Relaxed structures: Fm-3m TaC(100) on R-3m Sb2Te3(0001)

5 cells of TaC(100) on 3 of Sb2Te3(0001), with [001] along [1-210]; the film is strained by −0.1% and −3.9% in the plane and +0.7% along its normal. The learned potential PET-MAD placed the film on the substrate, for up to three pairs of terminations. DFT then relaxed up to 6 Å on each side of the interface, with the rest of the substrate held and the rest of the film rigid, and the same atoms of each slab alone.

The interface (30 C, 18 Sb, 30 Ta and 27 Te atoms), relaxed in r2SCAN+rVV10:
105
Lattice="4.2821 0 0 -2.141 11.1251 0 0 0 56" pbc="T T F"
Te 0.005 0 6.826
Te 2.146 3.709 6.826
Te 0.005 7.417 6.826
Sb 2.145 1.239 8.517
Sb 0.004 4.948 8.517
Sb 2.145 8.656 8.517
Te 0.002 2.474 10.489
Te 2.143 6.183 10.489
Te 0.002 9.891 10.489
Sb 0 0 12.457
Sb 2.141 3.708 12.457
Sb 0 7.417 12.457
Te 2.141 1.236 14.158
Te 0 4.944 14.158
Te 2.141 8.653 14.158
Te 0 2.472 17.187
Te 2.141 6.181 17.187
Te 0 9.889 17.187
Sb 0 0 18.888
Sb 2.141 3.708 18.888
Sb 0 7.417 18.888
Te 2.141 1.236 20.862
Te 0 4.944 20.862
Te 2.141 8.653 20.862
Sb 0 2.472 22.835
Sb 2.141 6.181 22.835
Sb 0 9.889 22.835
Te 0 0 24.537
Te 2.141 3.708 24.537
Te 0 7.417 24.537
Te 2.141 1.236 27.566
Te 0 4.944 27.566
Te 2.141 8.653 27.566
Sb 0 2.472 29.267
Sb 2.141 6.181 29.267
Sb 0 9.889 29.267
Te 0.077 0.017 31.265
Te 2.132 3.708 31.319
Te -0.047 7.4 31.271
Sb 2.095 1.24 33.176
Sb 0.143 4.934 33.247
Sb 2.084 8.623 33.231
Te 0.23 2.494 34.99
Te 2.072 6.278 35.008
Te -0.12 9.847 34.95
C 1.367 0.331 37.879
C 3.484 2.548 37.901
C 1.362 4.76 37.881
C -0.753 6.996 37.864
C 1.393 9.221 37.861
Ta 3.509 0.327 38.038
Ta 1.349 2.547 38.003
Ta -0.777 4.764 38.039
Ta 1.384 6.986 37.983
Ta -0.751 9.233 37.978
C 3.511 0.315 40.129
C 1.364 2.545 40.134
C -0.773 4.777 40.132
C 1.376 6.994 40.121
C -0.764 9.222 40.12
Ta 1.37 0.317 40.173
Ta 3.503 2.544 40.181
Ta 1.368 4.774 40.174
Ta -0.763 7.011 40.159
Ta 1.379 9.207 40.157
Ta 3.513 0.32 42.349
Ta 1.373 6.994 42.345
Ta -0.768 9.22 42.345
C 1.372 0.319 42.418
Ta 1.37 2.544 42.353
C 3.511 2.545 42.423
Ta -0.77 4.771 42.351
C 1.371 4.769 42.419
C -0.768 6.995 42.414
C 1.374 9.219 42.414
Ta 1.373 0.318 44.639
C 3.513 0.318 44.639
C 1.372 2.543 44.639
Ta 3.514 2.543 44.639
C -0.769 4.768 44.639
Ta 1.373 4.768 44.639
Ta -0.768 6.993 44.639
C 1.372 6.993 44.639
C -0.769 9.218 44.639
Ta 1.373 9.218 44.639
Ta 3.512 0.321 46.822
Ta 1.371 2.546 46.822
Ta -0.77 4.771 46.822
Ta 1.371 6.996 46.822
Ta -0.77 9.221 46.822
C 1.369 0.321 46.901
C 3.51 2.546 46.901
C 1.369 4.771 46.901
C -0.772 6.996 46.901
C 1.369 9.221 46.901
Ta 1.375 0.325 48.971
Ta 3.516 2.55 48.971
Ta 1.375 4.775 48.971
Ta -0.766 7 48.971
Ta 1.375 9.225 48.971
C 3.516 0.324 49.214
C 1.375 2.549 49.214
C -0.766 4.774 49.214
C 1.375 6.999 49.214
C -0.766 9.224 49.214

The strained slab of Fm-3m TaC(100) alone (30 C and 30 Ta atoms), relaxed in r2SCAN+rVV10:
60
Lattice="4.2821 0 0 -2.141 11.1251 0 0 0 25.6" pbc="T T F"
C 1.404 0.274 7.105
C 3.545 2.499 7.105
C 1.404 4.724 7.105
C -0.737 6.949 7.105
C 1.404 9.174 7.105
Ta 3.545 0.274 7.314
Ta 1.404 2.499 7.314
Ta -0.737 4.724 7.314
Ta 1.404 6.949 7.314
Ta -0.737 9.174 7.314
C 3.545 0.274 9.404
C 1.404 2.499 9.404
C -0.737 4.724 9.404
C 1.404 6.949 9.404
C -0.737 9.174 9.404
Ta 1.404 0.274 9.456
Ta 3.545 2.499 9.456
Ta 1.404 4.724 9.456
Ta -0.737 6.949 9.456
Ta 1.404 9.174 9.456
Ta 3.545 0.274 11.626
Ta 1.404 2.499 11.626
Ta -0.737 4.724 11.626
Ta 1.404 6.949 11.626
Ta -0.737 9.174 11.626
C 1.404 0.274 11.696
C 3.545 2.499 11.696
C 1.404 4.724 11.696
C -0.737 6.949 11.696
C 1.404 9.174 11.696
Ta 1.404 0.274 13.921
C 3.544 0.274 13.921
C 1.403 2.499 13.921
Ta 3.545 2.499 13.921
C -0.738 4.724 13.921
Ta 1.404 4.724 13.921
Ta -0.737 6.949 13.921
C 1.403 6.949 13.921
C -0.738 9.174 13.921
Ta 1.404 9.174 13.921
Ta 3.543 0.276 16.103
Ta 1.402 2.501 16.103
Ta -0.739 4.726 16.103
Ta 1.402 6.951 16.103
Ta -0.739 9.176 16.103
C 1.4 0.276 16.183
C 3.541 2.501 16.183
C 1.4 4.726 16.183
C -0.741 6.951 16.183
C 1.4 9.176 16.183
Ta 1.406 0.281 18.253
Ta 3.547 2.506 18.253
Ta 1.406 4.731 18.253
Ta -0.735 6.956 18.253
Ta 1.406 9.181 18.253
C 3.547 0.279 18.496
C 1.406 2.504 18.496
C -0.735 4.729 18.496
C 1.406 6.954 18.496
C -0.735 9.179 18.496
